Relaxed structures from a DFT study of O at the coincidence interface of Ru(0001) with β-Si3N4(0001)

They can include metastable forms and reference structures, such as a clean host or a free molecule. Learned potentials proposed many of the starting structures, and made any amorphous part.

A periodic cell (N96ORu150Si72), relaxed in r2SCAN with the first 67 atoms held:
319
Lattice="13.5215 0 0 -6.7608 11.71 0 0 0 24.551" pbc="T T T"
Ru 2.24 0.791 0.638
Ru 4.955 5.45 0.638
Ru -3.128 5.488 0.618
Ru -0.438 5.472 0.638
Ru 6.314 7.772 0.618
Ru -3.189 10.163 0.618
Ru 4.944 0.763 0.735
Ru -0.457 0.888 0.662
Ru -1.814 3.144 0.735
Ru 6.22 3.066 0.662
Ru 9.002 3.11 0.68
Ru 7.588 5.405 0.707
Ru -1.715 7.775 0.707
Ru 0.995 7.759 0.662
Ru 3.627 7.806 0.735
Ru -0.434 10.147 0.68
Ru -5.877 10.243 0.707
Ru 4.95 10.166 0.68
Ru 7.614 0.785 0.839
Ru 10.392 0.82 0.839
Ru 3.578 3.05 0.823
Ru 0.849 3.183 0.823
Ru 2.329 5.48 0.823
Ru -4.508 7.808 0.788
Ru 2.273 10.108 0.839
N 11.282 1.07 21.818
N 2.063 1.39 21.819
N 6.953 1.432 21.818
N 4.525 4.998 21.819
N 0.169 5.326 21.819
N 8.827 5.316 21.804
N -2.257 8.893 21.804
N 2.044 9.211 21.818
N 6.948 9.215 21.804
Si 9.543 3.704 21.879
Si -1.563 5.524 21.944
Si 5.563 6.399 21.944
Si 5.194 9.401 21.879
Si -1.219 10.318 21.879
Si -4.003 11.5 21.944
N 4.497 0.027 22.009
Si 5.221 1.648 21.953
Si -1.186 2.462 21.953
N -2.228 3.9 22.009
Si 2.723 7.603 21.953
N 4.488 7.787 22.009
N 9.013 0.001 23.216
Si 10.805 0.17 23.215
Si 7.971 1.469 23.215
N 8.974 2.833 23.203
N 2.252 3.904 23.213
Si 8.375 6.158 23.232
N -4.508 7.808 23.184
Si -2.761 8.08 23.232
Si 7.904 9.185 23.232
Si 1.502 10.075 23.215
N -0.181 10.261 23.203
N 4.724 10.329 23.203
Si 1.597 2.174 23.281
Si 4.079 4.202 23.281
Si 1.082 5.337 23.281
N -0.166 2.264 23.372
N 4.882 2.631 23.372
N -2.109 6.414 23.38
N 6.606 6.427 23.38
N 2.041 6.818 23.372
N -4.501 10.583 23.38
Ru 10.345 3.919 2.736
Ru 4.99 8.602 2.734
Ru -1.798 10.9 2.737
Ru 0.922 1.542 2.784
Ru 3.6 1.509 2.808
Ru 6.295 1.569 2.788
Ru 11.737 1.578 2.792
Ru -0.488 3.938 2.806
Ru 2.258 3.903 2.82
Ru 4.973 3.925 2.78
Ru 7.655 3.89 2.765
Ru -1.821 6.234 2.844
Ru 0.884 6.245 2.779
Ru 9.018 6.202 2.757
Ru 3.662 6.263 2.808
Ru 6.318 6.269 2.844
Ru -3.111 8.606 2.757
Ru -0.427 8.587 2.762
Ru 2.263 8.566 2.786
Ru 7.629 8.612 2.756
Ru -4.481 10.916 2.841
Ru 6.304 10.944 2.769
Ru 8.998 1.583 2.864
Ru 0.899 10.903 2.863
Ru 3.639 10.939 2.863
Ru -0.445 0.781 4.919
Ru 2.262 0.778 4.913
Ru 4.973 0.771 4.935
Ru 7.657 0.779 4.937
Ru 10.376 0.797 4.936
Ru 0.899 3.115 4.928
Ru 3.627 3.114 4.929
Ru 6.319 3.118 4.93
Ru 9.024 3.141 4.928
Ru 11.714 3.12 4.94
Ru 10.364 5.45 4.924
Ru -0.444 5.468 4.908
Ru 2.263 5.477 4.928
Ru 4.97 5.461 4.912
Ru 7.674 5.455 4.907
Ru -4.498 7.802 4.904
Ru -1.791 7.813 4.903
Ru 0.912 7.804 4.926
Ru 3.618 7.812 4.934
Ru 6.313 7.816 4.924
Ru -3.132 10.143 4.915
Ru -0.461 10.139 4.923
Ru 2.268 10.133 4.931
Ru 4.98 10.131 4.927
Ru 7.659 10.143 4.904
Ru 2.266 3.901 7.047
Ru 9.036 6.257 7.048
Ru -3.155 8.584 7.045
Ru 7.69 8.575 7.046
Ru 11.751 1.548 7.092
Ru 0.92 1.564 7.087
Ru 3.627 1.579 7.097
Ru 6.336 1.581 7.095
Ru 9.04 1.561 7.1
Ru -0.426 3.891 7.078
Ru 4.972 3.898 7.093
Ru 7.688 3.896 7.078
Ru 10.39 3.882 7.076
Ru 0.92 6.242 7.091
Ru 3.602 6.236 7.094
Ru 6.333 6.236 7.081
Ru -1.785 6.251 7.081
Ru -0.437 8.596 7.064
Ru 2.251 8.579 7.087
Ru 4.957 8.585 7.07
Ru -4.492 10.922 7.06
Ru -1.777 10.943 7.069
Ru 0.914 10.936 7.088
Ru 3.619 10.923 7.07
Ru 6.321 10.914 7.061
Ru -3.152 5.464 9.149
Ru 6.342 7.807 9.145
Ru -1.808 7.865 9.149
Ru -3.128 10.133 9.139
Ru 7.638 10.085 9.147
Ru -0.4 0.739 9.21
Ru 2.271 0.808 9.164
Ru 7.698 0.797 9.236
Ru 10.405 0.768 9.224
Ru 4.994 0.85 9.216
Ru -1.717 3.065 9.224
Ru 9.037 3.106 9.224
Ru 4.956 5.45 9.164
Ru -0.414 5.451 9.158
Ru 7.743 5.452 9.157
Ru -4.482 7.801 9.229
Ru 0.88 7.802 9.243
Ru 3.556 7.771 9.209
Ru 2.254 10.142 9.203
Ru 4.965 10.146 9.21
Ru -0.426 10.158 9.209
Ru 0.921 3.089 9.26
Ru 3.655 3.139 9.255
Ru 6.351 3.156 9.255
Ru 2.24 5.479 9.264
Ru -1.822 6.285 11.104
Ru 6.373 6.256 11.117
Ru -4.482 10.86 11.104
Ru 10.525 3.914 11.219
Ru 4.919 8.474 11.208
Ru -1.849 11.038 11.223
Ru 11.76 1.445 11.341
Ru 9.118 1.495 11.304
Ru 6.467 1.634 11.297
Ru 2.271 3.897 11.255
Ru 7.701 4.006 11.349
Ru 9.065 6.189 11.308
Ru -3.099 8.64 11.31
Ru -0.523 8.57 11.31
Ru 2.142 8.648 11.28
Ru 7.632 8.568 11.298
Ru 3.55 10.9 11.265
Ru 0.961 10.976 11.266
Ru 1.083 1.562 11.376
Ru 3.627 1.661 11.365
Ru -0.33 3.929 11.399
Ru 4.99 3.993 11.354
Ru 0.84 6.226 11.362
Ru 3.558 6.158 11.382
Ru 6.379 10.733 11.369
O -0.271 0.63 12.431
N 2.187 1.419 13.236
N 4.492 5.025 13.221
N 0.127 5.3 13.228
N 8.628 5.302 13.212
N -2.189 8.774 13.237
N 6.971 9.339 13.223
N 6.803 1.393 13.331
Si 5.099 1.553 13.339
Si 9.329 3.731 13.311
Si -1.603 5.63 13.285
Si 5.613 6.38 13.281
Si 2.835 7.553 13.328
N 2.146 9.127 13.326
Si 5.256 9.521 13.323
Si -1.17 10.15 13.316
Si -4.036 11.453 13.281
N 11.016 1.371 13.355
Si -1.345 2.662 13.371
N 11.076 4.046 13.361
N 4.607 7.872 13.356
N -2.248 11.561 13.359
N 2.227 3.91 14.524
Si 10.696 0.278 14.632
Si 7.888 1.4 14.643
Si 1.545 2.299 14.605
Si 3.967 4.118 14.622
Si 1.179 5.307 14.622
Si 8.253 6.215 14.637
N 8.987 7.815 14.582
Si 7.971 9.254 14.633
Si 1.57 10.062 14.636
N 2.201 11.705 14.588
N -0.224 2.508 14.699
N 4.657 2.501 14.731
N 8.871 2.862 14.722
N 6.532 6.387 14.746
N 2.246 6.705 14.726
Si -2.783 7.984 14.653
N -0.182 10.212 14.714
N 4.725 10.395 14.701
N -4.534 10.658 14.736
N -2.059 6.413 14.756
N 4.494 0.01 16.111
N 11.237 1.062 16.12
N 1.99 1.437 16.089
N 6.946 1.426 16.129
Si 5.2 1.63 16.15
Si -1.231 2.473 16.143
Si 9.469 3.723 16.12
N 11.241 3.898 16.107
N 4.488 4.949 16.099
N 0.207 5.343 16.101
N 8.767 5.345 16.09
Si -1.555 5.515 16.147
Si 5.516 6.391 16.145
Si 2.728 7.619 16.144
N 4.483 7.83 16.108
N -2.273 8.857 16.101
N 2.021 9.23 16.12
N 6.965 9.261 16.088
Si 5.206 9.455 16.116
Si -1.225 10.28 16.123
Si -4.028 11.539 16.139
N 8.996 0.004 17.541
Si 10.752 0.199 17.545
Si 7.95 1.43 17.545
Si 1.521 2.292 17.534
N 2.237 3.908 17.522
Si 3.993 4.099 17.541
Si 1.196 5.334 17.539
Si 8.281 6.201 17.529
N 8.997 7.816 17.522
Si -2.767 8 17.535
Si 7.957 9.245 17.525
Si 1.526 10.095 17.542
N -0.238 2.462 17.576
N 4.722 2.49 17.588
N 8.977 2.874 17.557
N -2.031 6.386 17.583
N 6.517 6.369 17.576
N 2.227 6.769 17.582
N -0.237 10.266 17.555
N 4.729 10.3 17.558
N -4.536 10.687 17.574
N 4.494 0.006 19.029
N 11.276 1.04 18.985
N 2.005 1.427 18.978
N 6.969 1.455 18.988
Si 5.209 1.624 19.03
Si -1.219 2.48 19.027
Si 9.501 3.72 18.989
N 11.26 3.909 19.028
N 4.509 4.944 18.985
N 8.765 5.331 18.965
N 0.212 5.352 18.985
Si -1.548 5.524 19.024
Si 5.538 6.383 19.024
Si 2.737 7.618 19.026
N 4.496 7.808 19.028
N -2.25 8.846 18.972
N 2.002 9.226 18.982
N 6.973 9.259 18.967
Si 5.21 9.425 18.989
Si -1.224 10.289 18.992
Si -4.023 11.527 19.019
N 9.008 0.002 20.442
Si 10.771 0.182 20.41
Si 7.971 1.439 20.409
Si 1.534 2.287 20.417
N 9.013 2.869 20.42
N 2.248 3.905 20.441
Si 4.005 4.096 20.42
Si 1.204 5.333 20.417
Si 8.292 6.197 20.398
N 9.008 7.809 20.418
Si -2.759 7.994 20.4
Si 7.97 9.237 20.395
Si 1.523 10.095 20.409
N -0.236 10.283 20.419
N 4.727 10.275 20.422
N -0.222 2.465 20.468
N 4.729 2.488 20.474
N -2.035 6.384 20.47
N 6.535 6.376 20.465
N 2.235 6.764 20.471
N -4.518 10.669 20.465

A periodic cell (N96ORu150Si72), relaxed in r2SCAN with the first 67 atoms held:
319
Lattice="13.5215 0 0 -6.7608 11.71 0 0 0 24.551" pbc="T T T"
Ru 2.24 0.791 0.638
Ru 4.955 5.45 0.638
Ru -3.128 5.488 0.618
Ru -0.438 5.472 0.638
Ru 6.314 7.772 0.618
Ru -3.189 10.163 0.618
Ru 4.944 0.763 0.735
Ru -0.457 0.888 0.662
Ru -1.814 3.144 0.735
Ru 6.22 3.066 0.662
Ru 9.002 3.11 0.68
Ru 7.588 5.405 0.707
Ru -1.715 7.775 0.707
Ru 0.995 7.759 0.662
Ru 3.627 7.806 0.735
Ru -0.434 10.147 0.68
Ru -5.877 10.243 0.707
Ru 4.95 10.166 0.68
Ru 7.614 0.785 0.839
Ru 10.392 0.82 0.839
Ru 3.578 3.05 0.823
Ru 0.849 3.183 0.823
Ru 2.329 5.48 0.823
Ru -4.508 7.808 0.788
Ru 2.273 10.108 0.839
N 11.282 1.07 21.818
N 2.063 1.39 21.819
N 6.953 1.432 21.818
N 4.525 4.998 21.819
N 0.169 5.326 21.819
N 8.827 5.316 21.804
N -2.257 8.893 21.804
N 2.044 9.211 21.818
N 6.948 9.215 21.804
Si 9.543 3.704 21.879
Si -1.563 5.524 21.944
Si 5.563 6.399 21.944
Si 5.194 9.401 21.879
Si -1.219 10.318 21.879
Si -4.003 11.5 21.944
N 4.497 0.027 22.009
Si 5.221 1.648 21.953
Si -1.186 2.462 21.953
N -2.228 3.9 22.009
Si 2.723 7.603 21.953
N 4.488 7.787 22.009
N 9.013 0.001 23.216
Si 10.805 0.17 23.215
Si 7.971 1.469 23.215
N 8.974 2.833 23.203
N 2.252 3.904 23.213
Si 8.375 6.158 23.232
N -4.508 7.808 23.184
Si -2.761 8.08 23.232
Si 7.904 9.185 23.232
Si 1.502 10.075 23.215
N -0.181 10.261 23.203
N 4.724 10.329 23.203
Si 1.597 2.174 23.281
Si 4.079 4.202 23.281
Si 1.082 5.337 23.281
N -0.166 2.264 23.372
N 4.882 2.631 23.372
N -2.109 6.414 23.38
N 6.606 6.427 23.38
N 2.041 6.818 23.372
N -4.501 10.583 23.38
Ru 10.342 3.921 2.734
Ru 4.988 8.602 2.733
Ru -1.8 10.9 2.735
Ru 0.917 1.539 2.773
Ru 3.595 1.505 2.796
Ru 6.293 1.57 2.781
Ru 11.737 1.577 2.785
Ru -0.493 3.94 2.804
Ru 2.256 3.906 2.817
Ru 4.971 3.927 2.777
Ru 7.655 3.891 2.759
Ru -1.824 6.234 2.842
Ru 0.881 6.244 2.777
Ru 9.016 6.202 2.756
Ru 3.661 6.265 2.801
Ru 6.317 6.27 2.837
Ru -3.113 8.603 2.753
Ru -0.428 8.585 2.759
Ru 2.261 8.566 2.784
Ru 7.627 8.611 2.754
Ru -4.486 10.914 2.834
Ru 6.302 10.945 2.759
Ru 8.998 1.583 2.86
Ru 0.9 10.901 2.857
Ru 3.637 10.939 2.859
Ru 2.252 0.77 4.9
Ru 4.967 0.766 4.921
Ru 7.656 0.774 4.925
Ru 10.373 0.791 4.927
Ru 13.068 0.777 4.915
Ru 0.89 3.116 4.905
Ru 3.624 3.113 4.907
Ru 6.318 3.121 4.91
Ru 9.021 3.143 4.916
Ru 11.71 3.12 4.928
Ru -0.45 5.468 4.903
Ru 2.257 5.479 4.922
Ru 4.969 5.465 4.901
Ru 7.67 5.456 4.903
Ru 10.36 5.452 4.92
Ru -4.504 7.804 4.902
Ru -1.796 7.81 4.899
Ru 0.909 7.803 4.921
Ru 3.615 7.816 4.928
Ru 6.309 7.817 4.917
Ru -3.136 10.139 4.898
Ru -0.464 10.136 4.912
Ru 2.268 10.133 4.926
Ru 4.977 10.131 4.918
Ru 7.654 10.143 4.896
Ru 2.248 3.905 7.025
Ru 9.027 6.26 7.047
Ru -3.16 8.578 7.037
Ru 7.68 8.572 7.043
Ru 11.744 1.549 7.081
Ru 0.892 1.574 7.057
Ru 3.611 1.568 7.051
Ru 6.34 1.588 7.055
Ru 9.032 1.563 7.08
Ru -0.431 3.888 7.083
Ru 4.977 3.908 7.063
Ru 7.682 3.9 7.062
Ru 10.383 3.886 7.067
Ru -1.794 6.25 7.078
Ru 0.911 6.24 7.082
Ru 3.594 6.239 7.069
Ru 6.327 6.24 7.074
Ru -0.444 8.587 7.053
Ru 2.245 8.575 7.083
Ru 4.954 8.584 7.07
Ru -4.504 10.906 7.057
Ru -1.785 10.93 7.054
Ru 0.913 10.931 7.072
Ru 3.618 10.921 7.081
Ru 6.312 10.922 7.055
Ru 2.21 0.757 9.097
Ru 5.01 0.809 9.126
Ru 3.63 3.161 9.148
Ru 4.953 5.454 9.143
Ru 10.358 5.463 9.147
Ru -3.133 10.125 9.137
Ru 7.639 10.094 9.144
Ru -0.427 0.746 9.23
Ru 7.693 0.783 9.199
Ru 10.394 0.765 9.206
Ru -1.736 3.077 9.213
Ru 0.9 3.085 9.246
Ru 9.027 3.108 9.208
Ru 6.339 3.153 9.24
Ru -0.42 5.445 9.159
Ru 7.728 5.447 9.152
Ru -4.497 7.804 9.235
Ru 0.873 7.795 9.236
Ru 3.551 7.766 9.202
Ru 6.333 7.804 9.155
Ru -1.817 7.857 9.15
Ru -0.431 10.147 9.186
Ru 2.259 10.136 9.2
Ru 4.962 10.144 9.205
Ru 2.234 5.475 9.254
Ru 3.591 1.544 11.031
Ru 6.355 6.245 11.116
Ru -1.832 6.275 11.106
Ru -4.487 10.895 11.089
Ru 6.466 1.589 11.244
Ru 2.275 3.877 11.211
Ru 10.501 3.91 11.221
Ru 4.909 8.466 11.216
Ru -1.824 11.05 11.214
Ru 0.95 10.96 11.234
Ru 11.738 1.421 11.286
Ru 0.997 1.501 11.346
Ru 9.072 1.494 11.255
Ru 7.704 3.99 11.336
Ru 0.832 6.214 11.35
Ru 9.044 6.19 11.306
Ru -3.099 8.636 11.308
Ru -0.532 8.558 11.295
Ru 2.14 8.641 11.275
Ru 7.61 8.59 11.315
Ru 3.57 10.924 11.256
Ru 6.396 10.852 11.316
Ru -0.326 3.889 11.402
Ru 4.997 4.006 11.391
Ru 3.542 6.163 11.367
O 4.216 2.569 12.621
N 0.14 5.287 13.215
N 8.645 5.304 13.227
N -2.193 8.805 13.245
N 6.996 9.386 13.226
N 11.286 1.229 13.321
N 1.806 1.308 13.304
N 6.761 1.474 13.344
Si -1.248 2.634 13.346
Si 9.351 3.74 13.319
N 4.504 5.069 13.259
Si -1.595 5.601 13.284
Si 5.617 6.417 13.296
Si 2.849 7.567 13.328
N 2.122 9.126 13.315
Si 5.285 9.564 13.304
Si -1.233 10.218 13.324
Si -4.135 11.506 13.29
N -2.319 11.661 13.338
N 11.108 3.996 13.361
N 4.619 7.911 13.352
Si 5.095 1.574 13.588
N 8.978 0.021 14.542
N 2.231 3.885 14.541
Si 10.736 0.275 14.628
Si 7.88 1.414 14.642
Si 1.193 5.292 14.618
Si 8.258 6.22 14.646
N 8.996 7.814 14.586
Si -2.774 7.988 14.648
Si 7.986 9.257 14.644
Si 1.561 10.083 14.616
Si 1.477 2.287 14.654
N 8.909 2.847 14.719
Si 3.971 4.11 14.658
N -2.054 6.408 14.744
N 2.253 6.705 14.717
N -0.2 10.265 14.7
N 4.726 10.388 14.706
N -0.245 2.583 14.76
N 6.539 6.409 14.758
N -4.5 10.641 14.755
N 4.675 2.515 14.949
N 11.237 1.073 16.121
N 1.979 1.427 16.12
Si 9.47 3.727 16.129
N 11.227 3.92 16.132
N 4.482 4.968 16.128
N 8.756 5.341 16.096
N 0.213 5.352 16.098
Si -1.55 5.525 16.147
Si 2.723 7.625 16.136
N 4.48 7.835 16.109
N -2.257 8.851 16.102
N 2.01 9.241 16.102
N 6.97 9.262 16.093
Si 5.211 9.452 16.114
Si -1.221 10.28 16.132
N 4.505 0.01 16.154
N 6.968 1.419 16.157
Si -1.25 2.501 16.167
Si 5.515 6.399 16.156
Si -4.023 11.539 16.154
Si 5.225 1.623 16.283
N 9.01 0 17.544
Si 10.762 0.2 17.545
N 2.239 3.909 17.535
Si 1.198 5.338 17.537
Si 8.28 6.203 17.534
N 9.001 7.816 17.524
Si -2.762 8.001 17.536
Si 7.961 9.245 17.531
Si 1.531 10.095 17.538
Si 7.971 1.425 17.563
Si 1.517 2.293 17.553
N -0.243 2.475 17.593
N 8.984 2.874 17.566
Si 3.995 4.106 17.565
N -2.026 6.392 17.584
N 6.518 6.377 17.586
N 2.224 6.778 17.578
N -0.23 10.265 17.561
N 4.737 10.302 17.556
N -4.528 10.681 17.588
N 4.732 2.5 17.678
N 11.279 1.041 18.987
N 2.003 1.424 18.991
N 6.98 1.446 19.004
Si -1.22 2.484 19.038
Si 9.505 3.723 18.995
N 11.261 3.913 19.04
N 4.506 4.957 19.002
N 8.766 5.332 18.969
N 0.214 5.357 18.985
Si -1.545 5.527 19.025
Si 5.538 6.389 19.031
Si 2.739 7.619 19.024
N 4.497 7.812 19.03
N -2.248 8.848 18.973
N 2.007 9.228 18.979
N 6.975 9.258 18.971
Si 5.213 9.427 18.989
Si -1.219 10.288 18.998
Si -4.02 11.527 19.029
N 4.5 0.006 19.052
Si 5.22 1.621 19.082
N 9.014 0 20.447
Si 10.775 0.181 20.411
Si 7.981 1.436 20.418
Si 1.533 2.289 20.423
N 9.017 2.869 20.424
N 2.246 3.906 20.447
Si 4.002 4.101 20.427
Si 1.204 5.335 20.417
Si 8.293 6.199 20.4
N 9.01 7.81 20.42
Si -2.758 7.995 20.4
Si 7.971 9.237 20.397
Si 1.527 10.094 20.409
N -0.232 10.28 20.423
N 4.731 10.276 20.422
N -0.221 2.467 20.475
N 4.728 2.494 20.501
N -2.034 6.386 20.471
N 6.537 6.38 20.47
N 2.235 6.766 20.47
N -4.517 10.667 20.471

A periodic cell (N96ORu150Si72), relaxed in r2SCAN with the first 67 atoms held:
319
Lattice="13.5215 0 0 -6.7608 11.71 0 0 0 24.551" pbc="T T T"
Ru 2.24 0.791 0.638
Ru 4.955 5.45 0.638
Ru -3.128 5.488 0.618
Ru -0.438 5.472 0.638
Ru 6.314 7.772 0.618
Ru -3.189 10.163 0.618
Ru 4.944 0.763 0.735
Ru -0.457 0.888 0.662
Ru -1.814 3.144 0.735
Ru 6.22 3.066 0.662
Ru 9.002 3.11 0.68
Ru 7.588 5.405 0.707
Ru -1.715 7.775 0.707
Ru 0.995 7.759 0.662
Ru 3.627 7.806 0.735
Ru -0.434 10.147 0.68
Ru -5.877 10.243 0.707
Ru 4.95 10.166 0.68
Ru 7.614 0.785 0.839
Ru 10.392 0.82 0.839
Ru 3.578 3.05 0.823
Ru 0.849 3.183 0.823
Ru 2.329 5.48 0.823
Ru -4.508 7.808 0.788
Ru 2.273 10.108 0.839
N 11.282 1.07 21.818
N 2.063 1.39 21.819
N 6.953 1.432 21.818
N 4.525 4.998 21.819
N 0.169 5.326 21.819
N 8.827 5.316 21.804
N -2.257 8.893 21.804
N 2.044 9.211 21.818
N 6.948 9.215 21.804
Si 9.543 3.704 21.879
Si -1.563 5.524 21.944
Si 5.563 6.399 21.944
Si 5.194 9.401 21.879
Si -1.219 10.318 21.879
Si -4.003 11.5 21.944
N 4.497 0.027 22.009
Si 5.221 1.648 21.953
Si -1.186 2.462 21.953
N -2.228 3.9 22.009
Si 2.723 7.603 21.953
N 4.488 7.787 22.009
N 9.013 0.001 23.216
Si 10.805 0.17 23.215
Si 7.971 1.469 23.215
N 8.974 2.833 23.203
N 2.252 3.904 23.213
Si 8.375 6.158 23.232
N -4.508 7.808 23.184
Si -2.761 8.08 23.232
Si 7.904 9.185 23.232
Si 1.502 10.075 23.215
N -0.181 10.261 23.203
N 4.724 10.329 23.203
Si 1.597 2.174 23.281
Si 4.079 4.202 23.281
Si 1.082 5.337 23.281
N -0.166 2.264 23.372
N 4.882 2.631 23.372
N -2.109 6.414 23.38
N 6.606 6.427 23.38
N 2.041 6.818 23.372
N -4.501 10.583 23.38
Ru 10.34 3.922 2.737
Ru 4.984 8.603 2.733
Ru -1.802 10.902 2.736
Ru 0.915 1.543 2.777
Ru 3.595 1.511 2.804
Ru 6.291 1.572 2.786
Ru 11.734 1.581 2.787
Ru -0.494 3.942 2.807
Ru 2.253 3.907 2.818
Ru 4.968 3.928 2.778
Ru 7.65 3.891 2.762
Ru -1.827 6.236 2.841
Ru 0.878 6.246 2.777
Ru 9.012 6.203 2.755
Ru 3.656 6.265 2.806
Ru 6.312 6.27 2.84
Ru -3.116 8.608 2.76
Ru -0.43 8.589 2.76
Ru 2.258 8.568 2.785
Ru 7.624 8.614 2.753
Ru -4.489 10.918 2.841
Ru 6.301 10.948 2.761
Ru 8.994 1.584 2.862
Ru 0.894 10.903 2.861
Ru 3.633 10.941 2.861
Ru 2.248 0.781 4.905
Ru 4.962 0.776 4.926
Ru 7.647 0.781 4.93
Ru 10.368 0.796 4.929
Ru 13.065 0.787 4.918
Ru 0.884 3.12 4.92
Ru 3.617 3.119 4.921
Ru 6.308 3.123 4.924
Ru 9.014 3.146 4.922
Ru 11.706 3.125 4.934
Ru -0.454 5.471 4.909
Ru 2.251 5.481 4.924
Ru 4.96 5.465 4.909
Ru 7.665 5.459 4.903
Ru 10.354 5.456 4.925
Ru -1.802 7.815 4.897
Ru 0.903 7.806 4.923
Ru 3.606 7.817 4.93
Ru 6.301 7.819 4.916
Ru 9.012 7.808 4.901
Ru -3.145 10.146 4.912
Ru -0.469 10.141 4.927
Ru 2.26 10.138 4.932
Ru 4.97 10.135 4.919
Ru 7.649 10.149 4.903
Ru 2.252 3.907 7.039
Ru 9.017 6.264 7.045
Ru -3.171 8.58 7.04
Ru -0.453 8.595 7.048
Ru 7.669 8.571 7.032
Ru 6.293 10.931 7.05
Ru -1.784 10.956 7.05
Ru 0.894 1.574 7.077
Ru 3.617 1.587 7.075
Ru 6.314 1.587 7.087
Ru 9.022 1.568 7.087
Ru 11.734 1.554 7.087
Ru -0.44 3.895 7.093
Ru 4.952 3.902 7.085
Ru 7.671 3.905 7.067
Ru 10.372 3.892 7.073
Ru 0.904 6.244 7.091
Ru 3.583 6.241 7.09
Ru 6.316 6.241 7.078
Ru -1.804 6.256 7.074
Ru 2.233 8.58 7.087
Ru 4.936 8.589 7.065
Ru -4.513 10.937 7.067
Ru 0.897 10.936 7.085
Ru 3.6 10.928 7.083
Ru 2.248 0.852 9.13
Ru 6.307 7.809 9.138
Ru -1.825 7.871 9.128
Ru -3.124 10.136 9.109
Ru 7.586 10.097 9.114
Ru -0.431 0.751 9.244
Ru 7.666 0.799 9.207
Ru 10.373 0.773 9.215
Ru 4.961 0.858 9.207
Ru -1.747 3.085 9.212
Ru 9.016 3.114 9.209
Ru 6.325 3.166 9.243
Ru 4.932 5.449 9.156
Ru -0.444 5.465 9.168
Ru 7.723 5.46 9.155
Ru 10.35 5.484 9.15
Ru -4.509 7.821 9.242
Ru 0.857 7.805 9.244
Ru 3.531 7.776 9.21
Ru -0.452 10.145 9.201
Ru 2.235 10.142 9.21
Ru 4.941 10.152 9.197
Ru 0.896 3.093 9.258
Ru 3.633 3.134 9.262
Ru 2.218 5.476 9.262
Ru -4.556 10.874 10.969
Ru -1.867 6.316 11.118
Ru 6.352 6.262 11.106
Ru 10.499 3.923 11.217
Ru 4.887 8.469 11.219
Ru -1.826 11.048 11.204
Ru 11.722 1.419 11.285
Ru 0.976 1.486 11.345
Ru 9.039 1.506 11.263
Ru 6.433 1.643 11.279
Ru 2.251 3.892 11.261
Ru 7.685 4.008 11.329
Ru 9.032 6.18 11.31
Ru -0.535 8.573 11.332
Ru 7.55 8.572 11.277
Ru 2.119 8.655 11.292
Ru 6.349 10.848 11.299
Ru 3.543 10.931 11.257
Ru 0.921 10.977 11.255
Ru 3.571 1.642 11.385
Ru -0.348 3.887 11.378
Ru 4.965 3.981 11.353
Ru 0.819 6.211 11.354
Ru 3.539 6.157 11.37
Ru -3.12 8.691 11.421
O -4.202 9.961 12.679
N 2.123 1.241 13.239
N 4.518 5.011 13.222
N 0.155 5.274 13.215
N 8.675 5.278 13.224
N -1.963 8.689 13.236
N 11.329 1.196 13.322
N 6.836 1.389 13.315
Si 5.126 1.54 13.323
Si -1.197 2.595 13.328
Si 9.387 3.714 13.308
Si -1.578 5.574 13.277
Si 5.633 6.371 13.283
Si 2.848 7.529 13.329
N 2.157 9.099 13.335
N 6.953 9.357 13.252
Si 5.261 9.51 13.328
Si -1.064 10.155 13.302
N 11.15 3.963 13.355
N 4.615 7.854 13.354
N -2.203 11.535 13.361
Si -3.939 11.367 13.5
N 2.26 3.854 14.487
N 9.028 -0.001 14.552
Si 10.776 0.249 14.63
Si 7.929 1.385 14.626
Si 1.586 2.232 14.615
Si 3.997 4.093 14.612
Si 1.207 5.263 14.613
Si 8.3 6.213 14.634
N -4.473 7.814 14.56
Si -2.703 7.955 14.633
Si 8.003 9.25 14.641
Si 1.625 10.063 14.639
N -0.158 2.488 14.723
N 4.678 2.472 14.723
N 8.945 2.824 14.707
N -2.038 6.362 14.748
N 6.571 6.38 14.741
N 2.268 6.67 14.727
N -0.124 10.248 14.73
N 4.724 10.349 14.723
N -4.544 10.669 14.925
N 4.523 0 16.143
N 11.281 1.046 16.117
N 2.04 1.442 16.134
N 6.982 1.422 16.113
Si 5.233 1.619 16.149
Si -1.191 2.459 16.143
Si 9.507 3.706 16.116
N 11.275 3.877 16.11
N 4.516 4.927 16.089
N 0.237 5.315 16.096
N 8.795 5.327 16.087
Si -1.525 5.489 16.146
Si 5.546 6.372 16.138
Si 2.748 7.599 16.141
N 4.503 7.8 16.109
N -2.218 8.836 16.087
N 2.053 9.219 16.123
N 6.985 9.225 16.104
Si 5.23 9.422 16.126
Si -1.188 10.275 16.124
Si -4.001 11.548 16.258
Si 10.779 0.186 17.54
Si 7.975 1.421 17.539
N 2.262 3.91 17.528
Si 4.018 4.091 17.537
Si 1.216 5.329 17.54
Si 8.304 6.189 17.524
N -4.498 7.805 17.516
Si -2.739 7.988 17.524
Si 7.975 9.23 17.54
Si 1.55 10.085 17.543
N 2.26 11.705 17.53
Si 1.544 2.301 17.556
N -0.214 2.458 17.588
N 4.749 2.483 17.584
N 9.002 2.864 17.553
N -2.007 6.374 17.574
N 6.539 6.352 17.575
N 2.24 6.765 17.584
N -0.211 10.261 17.563
N 4.748 10.285 17.56
N -4.52 10.673 17.652
N 4.508 0.004 19.046
N 11.291 1.033 18.982
N 2.024 1.431 18.999
N 6.986 1.45 18.98
Si 5.226 1.621 19.03
Si -1.207 2.475 19.028
Si 9.515 3.714 18.989
N -2.249 3.903 19.03
N 4.525 4.939 18.982
N 0.225 5.347 18.983
N 8.78 5.324 18.966
Si -1.535 5.517 19.023
Si 5.553 6.376 19.02
Si 2.75 7.613 19.027
N 4.508 7.799 19.029
N -2.232 8.838 18.965
N 2.018 9.222 18.986
N 6.983 9.242 18.977
Si 5.222 9.416 18.994
Si -1.209 10.284 18.993
Si -4.009 11.528 19.067
N 9.015 0 20.44
Si 10.778 0.18 20.408
Si 7.978 1.436 20.409
Si 1.538 2.293 20.426
N 9.019 2.866 20.42
N 2.254 3.908 20.446
Si 4.013 4.096 20.418
Si 1.21 5.334 20.419
Si 8.298 6.194 20.396
N -4.505 7.806 20.417
Si -2.75 7.992 20.396
Si 7.976 9.229 20.402
Si 1.529 10.093 20.409
N -0.229 10.28 20.423
N 4.733 10.273 20.421
N -0.217 2.465 20.473
N 4.739 2.489 20.471
N -2.028 6.381 20.466
N 6.542 6.372 20.467
N 2.24 6.763 20.471
N -4.514 10.662 20.489
